Relaxed surfaces of Nd2AlN3 (C2/c)

Miller indices refer to the conventional cell with roughly a = 5.5 Å, b = 10.6 Å, c = 11.7 Å, beta = 86.8°. A slab's termination, or an adsorbate's site, needn't be the most stable one. Unless it was free, the lattice is the bulk crystal's, which may come from another functional.

A (010) slab (8 Al, 24 N and 16 Nd atoms), relaxed in r2SCAN:
48
Lattice="5.5698 0 0 0.6676 11.7298 0 0 0 25.3254" pbc="T T F"
Nd 4.31 1.702 7.882
Nd 1.594 4.163 7.882
N 1.023 1.546 8.139
N 4.881 4.319 8.139
Nd 4.512 6.715 8.847
Nd 2.059 10.88 8.847
N 1.979 6.146 8.978
N 4.592 11.448 8.978
N 0.501 8.797 9.176
N 2.952 2.932 9.891
Al 1.775 7.771 9.946
Al 4.796 9.824 9.946
Al 1.417 1.917 9.964
Al 4.486 3.948 9.964
N 3.286 8.797 10.098
N 0.167 2.932 10.946
N 1.447 0.316 10.969
N 4.457 5.549 10.969
Nd 4.242 0.854 11.158
Nd 1.661 5.011 11.158
N 1.449 7.381 11.867
N 5.123 10.213 11.867
Nd 4.599 7.663 12.166
Nd 1.972 9.932 12.166
Nd 1.48 1.798 13.16
Nd 4.423 4.067 13.16
N 3.9 1.517 13.458
N 2.004 4.348 13.458
Nd 1.791 6.719 14.168
Nd 4.78 10.876 14.168
N 4.565 6.181 14.357
N 3.286 8.797 14.379
N 2.006 11.414 14.357
N 0.167 2.932 15.228
Al 4.226 1.906 15.38
Al 1.677 3.959 15.38
Al 4.536 7.782 15.361
N 0.501 8.797 15.434
Al 2.035 9.813 15.361
N 2.952 2.932 16.149
N 4.43 0.281 16.347
N 1.474 5.583 16.347
Nd 1.393 0.85 16.478
Nd 4.511 5.015 16.478
N 4.142 7.411 17.186
N 2.43 10.183 17.186
Nd 1.858 7.567 17.443
Nd 4.713 10.028 17.443

A (101) slab (16 Al, 48 N and 32 Nd atoms), relaxed in r2SCAN with the first 48 atoms held:
96
Lattice="10.7089 0 0 0 12.7129 0 0 0 24.7614" pbc="T T F"
Al 5.372 1.901 10.33
Al 10.691 8.258 10.33
Nd 2.225 2.079 10.361
Nd 3.129 8.435 10.361
Nd 9.57 2.861 10.746
Nd 6.493 9.218 10.746
N 7.22 2.135 10.795
N 4.298 3.389 10.793
N 8.843 8.492 10.795
N 1.057 9.745 10.793
N 0.045 0.494 11.096
N 4.386 0.494 11.096
N 0.968 6.85 11.096
N 5.31 6.85 11.096
N 1.057 3.955 11.399
Nd 6.493 4.482 11.446
N 8.843 5.208 11.397
N 4.298 10.311 11.399
Nd 9.57 10.839 11.446
N 7.22 11.565 11.397
Nd 3.129 5.265 11.831
Nd 2.225 11.621 11.831
Al 10.691 5.442 11.862
Al 5.372 11.799 11.862
Al 0.018 0.827 12.899
Nd 7.58 1.005 12.931
Al 5.337 7.184 12.899
Nd 8.483 7.362 12.931
Nd 4.216 1.787 13.316
Nd 1.139 8.144 13.316
N 1.866 1.061 13.365
N 9.652 2.315 13.363
N 3.488 7.418 13.365
N 6.411 8.672 13.363
N 6.323 5.776 13.665
N 10.664 5.776 13.665
N 5.399 12.133 13.665
N 9.741 12.133 13.665
N 6.411 2.881 13.968
Nd 1.139 3.408 14.015
N 3.488 4.134 13.966
N 9.652 9.237 13.968
Nd 4.216 9.765 14.015
N 1.866 10.491 13.966
Nd 8.483 4.191 14.4
Al 5.337 4.369 14.432
Nd 7.58 10.547 14.4
Al 0.018 10.725 14.432
Al 0.057 3.002 8.021
Al 5.298 9.358 8.021
Nd 7.498 3.008 8.161
Nd 8.565 9.365 8.161
N 1.822 3.333 8.314
Nd 4.13 3.904 8.331
N 3.533 9.69 8.314
Nd 1.224 10.26 8.331
N 9.672 4.432 8.377
N 6.392 10.788 8.377
N 5.518 1.649 8.467
N 9.732 1.578 8.53
N 6.332 7.935 8.53
N 10.546 8.006 8.467
Nd 1.186 5.767 8.828
Nd 4.168 12.124 8.828
N 6.436 4.917 8.933
N 9.627 11.274 8.933
N 3.518 6.104 8.983
N 1.837 12.46 8.983
Al 0.003 0.132 9.249
Al 5.352 6.488 9.249
Nd 8.477 6.218 9.255
Nd 7.587 12.574 9.255
Nd 2.232 0.052 15.506
Al 10.706 6.138 15.512
Nd 3.122 6.409 15.506
Al 5.357 12.494 15.512
N 7.191 0.166 15.778
N 4.273 1.352 15.829
N 8.872 6.522 15.778
N 1.081 7.709 15.829
Nd 9.523 0.502 15.933
Nd 6.541 6.859 15.933
N 0.977 4.691 16.232
N 4.377 11.048 16.232
N 5.191 4.62 16.294
N 0.163 10.977 16.294
N 1.037 1.838 16.384
Nd 6.579 2.366 16.431
N 8.887 2.936 16.448
N 4.317 8.194 16.384
Nd 9.485 8.722 16.431
N 7.176 9.293 16.448
Nd 3.211 3.262 16.6
Nd 2.144 9.618 16.6
Al 10.652 3.268 16.741
Al 5.411 9.624 16.741

A (023) slab (16 Al, 48 N and 32 Nd atoms), relaxed in r2SCAN:
96
Lattice="5.5698 0 0 -2.1173 19.8902 0 0 0 28.4271" pbc="T T F"
Nd -0.408 17.49 7.841
N 1.805 17.141 8.002
N 0.477 0.19 8.119
Al 4.905 1.575 8.079
N -0.313 3.29 8.646
N 3.354 1.104 8.882
N -0.799 15.415 8.96
Nd 2.031 3.319 9.111
N 1.797 5.839 9.224
Nd 2.317 15.278 9.195
Al 1.753 0.377 9.417
Nd 4.969 5.527 9.472
Nd 2.252 8.174 9.533
Nd 2.38 18.745 9.554
Al -0.506 13.789 9.678
N 4.615 8.042 9.818
Nd -0.642 10.389 10.058
N -0.305 18.474 10.07
N 1.707 10.495 10.344
N 3.815 12.683 10.259
N 0.954 13.733 10.737
N 1.423 1.615 10.92
Al 2.144 12.264 10.91
Nd 4.577 1.997 10.98
Al 2.021 5.741 11.073
Nd -0.506 16.368 11.188
N 2.655 16.603 11.16
N 3.263 4.37 11.274
N 0.433 5.213 11.818
N 2.296 7.491 11.843
N 2.175 19.691 12
Nd 4.72 7.644 12.241
N -0.83 10.135 12.355
Nd -0.371 19.498 12.392
Nd -0.641 12.663 12.606
Al 2.361 17.895 12.554
Al 4.506 4.597 12.663
Nd 1.98 9.807 12.711
Nd 1.728 3.068 12.843
N 2.206 12.311 12.894
Nd 2.138 14.789 13.022
N 4.682 2.833 13.315
N -1.025 14.969 13.425
N 0.865 17.276 13.409
N -1.912 18.084 13.9
N 4.176 5.859 14.068
Nd 1.765 6.293 14.139
Al -0.77 10.099 14.236
Al -0.68 16.709 14.191
Nd 4.472 0.624 14.289
N 2.061 1.058 14.359
N 0.462 8.723 14.527
N 3.255 9.532 15.018
N -0.425 11.839 15.002
N 1.555 4.085 15.112
Nd 1.982 12.018 15.405
N 1.914 14.497 15.533
Nd 4.509 3.849 15.584
Nd 2.14 17 15.716
Al 1.732 2.32 15.764
Nd -0.809 14.145 15.821
Al 1.759 8.912 15.873
Nd 4.491 7.309 16.035
N -0.619 16.673 16.072
Nd -0.6 19.164 16.187
N 1.945 7.116 16.427
N 0.234 1.704 16.609
N 1.824 19.317 16.584
N 2.974 2.548 17.153
Nd -0.943 10.439 17.24
N 1.465 10.204 17.267
Al 4.216 1.177 17.354
Nd 1.66 4.92 17.447
N 4.814 5.302 17.508
Al 1.976 14.544 17.517
N 3.166 13.075 17.69
N 2.413 16.313 18.083
N 0.305 14.125 18.168
N 4.425 8.334 18.357
Nd -0.808 16.419 18.369
N -0.495 18.766 18.609
Al -0.943 13.018 18.749
Nd 1.74 8.063 18.873
Nd 1.868 18.634 18.894
Nd 1.268 1.391 18.955
Al 4.484 6.541 19.01
N 4.441 1.078 19.203
Nd 1.803 11.529 19.232
Nd 4.206 3.599 19.316
N 2.884 5.813 19.545
N -0.651 11.393 19.468
N 0.98 3.628 19.781
Al 1.332 5.343 20.348
N 0.19 6.727 20.308
N 2.315 9.667 20.426
Nd 4.528 9.318 20.586

A (021) slab (12 Al, 36 N and 24 Nd atoms), relaxed in r2SCAN with the first 34 atoms held:
72
Lattice="5.5698 0 0 -2.1173 12.8941 0 0 0 30.6004" pbc="T T F"
N 0.167 0.846 11.957
N 3.286 7.601 12.631
Nd 2.07 11.947 12.963
Al 2.036 8.923 13.111
N -0.555 11.453 13.098
Nd 1.736 5.665 13.327
Nd 4.448 2.816 13.433
N 4.681 5.24 13.611
N 0.501 8.021 13.552
N 2.041 3.165 13.669
Al -1.034 7.098 13.944
Nd 1.456 0.67 14.412
N 2.375 10.05 14.628
N 3.863 0.62 14.83
Nd -0.788 10 15.046
Al 1.702 3.573 15.515
N 1.556 5.431 15.848
N 4.196 7.505 15.79
N 0.167 2.649 15.907
Nd 1.79 7.854 16.026
Nd 4.501 5.005 16.132
Al 4.202 1.748 16.348
N -0.895 12.112 16.36
Nd 2.05 11.618 16.495
N 2.952 3.07 16.828
N 0.501 9.824 17.502
Nd 1.403 1.276 17.834
N 4.348 0.783 17.969
Al -0.749 11.146 17.982
Nd -1.048 7.889 18.198
Nd 1.663 5.04 18.304
N 3.286 10.245 18.423
N -0.744 5.389 18.54
N 1.897 7.464 18.482
N 0.113 5.176 8.038
Nd 4.34 3.306 8.439
Al -0.892 6.564 8.461
Nd 1.536 0.639 8.655
N 4.825 0.866 8.827
N 1.911 2.922 8.836
N 3.045 5.927 8.816
Al 1.618 4.791 8.937
Nd 2.209 11.37 9.598
N -0.397 7.752 9.769
N -1.125 11.41 9.969
Nd 1.942 7.481 10.24
Al 4.48 1.329 10.648
N 4.353 3.186 10.911
N 2.966 0.376 11.015
N 1.409 5.24 10.991
Nd 4.573 5.558 11.167
Nd 1.694 2.819 11.268
N 1.957 9.902 11.438
Nd -0.769 9.397 11.458
Al -0.7 12.42 11.503
Al 1.751 9.338 18.786
Nd 4.309 2.977 19.292
N -0.461 12.24 19.556
N 1.313 2.816 19.717
Nd 1.951 12.276 19.868
Al -0.826 5.804 20.452
N -1.226 7.68 20.649
N 1.363 9.783 20.597
Nd -0.864 9.975 20.834
Nd 1.959 7.442 21
N 3.57 4.482 21.054
N 0.829 5.509 21.074
Nd 1.253 1.135 21.346
N 4.371 1.282 21.279
Al 1.764 4.014 21.272
N 1.802 2.849 22.742
Nd 4.091 3.053 22.785
